Computed properties of AgGeNO (Pmmn)

AgGeNO was built from LiTiNO (Pmmn; itself a constructed crystal) by replacing Ti by Ge, then replacing Li by Ag.

How was it computed?
Our DFT code relaxed the cell in r2SCAN, with our DFT code's soft PAW datasets, plane waves to 500 eV, Gaussian smearing of 0.1 eV. A copy was also relaxed with the hybrid HSE06 (our DFT code) and PBEsol (our DFT code).

Computing times, on virtual CPUs of a shared AMD EPYC server
Method | k-points | One run
r2SCAN (our DFT code) | 11×8×6 | 76 s on 1 CPU
PBEsol (our DFT code) | 11×8×6 | 56 s on 1 CPU
SCAN (VASP) | 11×8×6 | not given
mTASK (VASP) | 11×8×6 | not given
HSE06 (our DFT code) | 10×8×6 | 84 s on 6 CPUs
One run is the wall time to compute the 8-atom cell from scratch, at fixed geometry with those k-points, plus any analysis of its bands, orbitals and charges, which differs between methods.

The cell's proportions changed by 46% as it relaxed. HSE06 tends to make a metal's bands too wide and its moments too large, so a GGA is often nearer to measurement. The density of states is a broadened average over interpolated bands, and can be 20% or more from the value at the Fermi level itself.

Where are the atoms?
The crystal is orthorhombic (Pmmn). Its primitive cell in extended XYZ format, in Å:
8
Lattice="2.9036 0 0 0 3.8603 0 0 0 8.3486" pbc="T T T"
Ag 0 0 0.816
Ag 1.452 1.93 7.533
N 0 1.93 4.707
N 1.452 0 3.642
O 0 1.93 2.021
O 1.452 0 6.328
Ge 0 0 5.036
Ge 1.452 1.93 3.313

What is known of its stability?
At 0 K, r2SCAN finds no imaginary vibration at the zone centre, though local-orbital PBEsol in the program SIESTA finds a vibration that is very soft or unstable.

What does the calculation predict?
Formation energy (eV/atom): r2SCAN gives −0.278, HSE06 gives −0.150, PBEsol gives −0.265
Volume per atom (Å³): r2SCAN gives 11.70, HSE06 gives 11.52, PBEsol gives 11.64
Bulk modulus (GPa): HSE06 gives 115, PBEsol gives 122
Density of states at E_F (states/eV per atom): r2SCAN gives 0.14, HSE06 gives 0.03, PBEsol gives 0.17
Shear modulus (GPa): HSE06 gives 52, PBEsol gives 50
Debye temperature from elasticity (K): HSE06 gives 385, PBEsol gives 379
Highest phonon at Γ (cm⁻¹): r2SCAN gives 850, HSE06 gives 794, PBEsol gives 842

It has no band gap in r2SCAN. It has none in HSE06 either. The machine-learned potential MACE-MPA-0 has no result, as it relaxes the crystal to another structure.